Relaxed surfaces of YGe (Cmcm)

Miller indices refer to the conventional cell with roughly a = 4.3 Å, b = 10.7 Å, c = 4.0 Å. A slab's termination, or an adsorbate's site, needn't be the most stable one. Unless it was free, the lattice is the bulk crystal's, which may come from another functional.

A (101) slab (16 Ge and 16 Y atoms), relaxed in r2SCAN:
32
Lattice="5.8319 0 0 0 10.7286 0 0 0 25.4731" pbc="T T F"
Ge 4.986 6.208 7.668
Ge 2.07 9.885 7.668
Y 2.131 6.901 7.786
Y 5.047 9.192 7.786
Ge 3.58 0.85 8.889
Ge 0.664 4.514 8.889
Y 0.673 1.464 9.113
Y 3.589 3.9 9.113
Ge 1.999 6.282 10.629
Y 4.926 6.869 10.595
Y 2.01 9.224 10.595
Ge 4.915 9.811 10.629
Y 3.339 1.471 11.941
Y 0.423 3.893 11.941
Ge 0.427 0.922 11.966
Ge 3.343 4.442 11.966
Ge 4.704 6.286 13.508
Y 1.793 6.836 13.532
Y 4.709 9.257 13.532
Ge 1.788 9.807 13.508
Ge 3.133 0.918 14.844
Ge 0.217 4.447 14.844
Y 0.206 1.505 14.879
Y 3.122 3.86 14.879
Y 4.459 6.828 16.36
Y 1.543 9.265 16.36
Ge 1.552 6.215 16.584
Ge 4.468 9.878 16.584
Y 3.001 1.537 17.687
Y 0.085 3.828 17.687
Ge 0.146 0.843 17.805
Ge 3.062 4.521 17.805
